Relaxed structures: Fm-3m Al(111) on P42/mnm MgF2(100)

10 cells of Al(111) on 5 of MgF2(100), with [21-3] along [012]; the film is strained by +2.2% and −0.9% in the plane and −0.3% along its normal. The learned potential PET-MAD placed the film on the substrate, for up to three pairs of terminations. DFT then relaxed up to 6 Å on each side of the interface, with the rest of the substrate held and the rest of the film rigid, and the same atoms of each slab alone.

The strained slab of Fm-3m Al(111) alone (Al60), relaxed in r2SCAN+rVV10:
60
Lattice="-6.0533 4.5863 0 -3.0267 -9.1727 0 0 0 25.6" pbc="T T F"
Al -5.085 -6.593 6.986
Al -2.967 -4.758 6.986
Al -5.691 -3.841 6.986
Al -8.415 -2.924 6.986
Al -3.572 -2.006 6.986
Al -6.296 -1.089 6.986
Al -1.453 -0.172 6.986
Al -4.178 0.745 6.986
Al -6.901 1.663 6.986
Al -4.783 3.497 6.986
Al -3.48 -6.31 9.292
Al -6.204 -5.393 9.292
Al -8.928 -4.475 9.292
Al -4.086 -3.558 9.292
Al -6.81 -2.641 9.292
Al -1.967 -1.724 9.292
Al -4.691 -0.806 9.292
Al -7.415 0.111 9.292
Al -2.572 1.028 9.292
Al -5.296 1.945 9.292
Al -3.975 -7.862 11.655
Al -4.581 -5.11 11.655
Al -7.305 -4.193 11.655
Al -2.462 -3.276 11.655
Al -5.186 -2.359 11.655
Al -7.91 -1.441 11.655
Al -3.067 -0.524 11.655
Al -5.791 0.393 11.655
Al -3.673 2.228 11.655
Al -6.397 3.145 11.655
Al -5.085 -6.639 13.944
Al -2.966 -4.805 13.944
Al -5.69 -3.887 13.944
Al -8.415 -2.97 13.944
Al -3.572 -2.053 13.944
Al -6.296 -1.136 13.944
Al -1.453 -0.218 13.944
Al -4.177 0.699 13.944
Al -6.901 1.616 13.944
Al -4.782 3.451 13.944
Al -3.467 -6.355 16.229
Al -6.191 -5.437 16.229
Al -8.915 -4.52 16.229
Al -4.072 -3.603 16.229
Al -6.796 -2.686 16.229
Al -1.954 -1.768 16.229
Al -4.678 -0.851 16.229
Al -7.402 0.066 16.229
Al -2.559 0.984 16.229
Al -5.283 1.901 16.229
Al -3.971 -7.897 18.539
Al -4.576 -5.145 18.539
Al -7.3 -4.228 18.539
Al -2.457 -3.311 18.539
Al -5.181 -2.393 18.539
Al -7.905 -1.476 18.539
Al -3.063 -0.559 18.539
Al -5.787 0.359 18.539
Al -3.668 2.193 18.539
Al -6.392 3.11 18.539
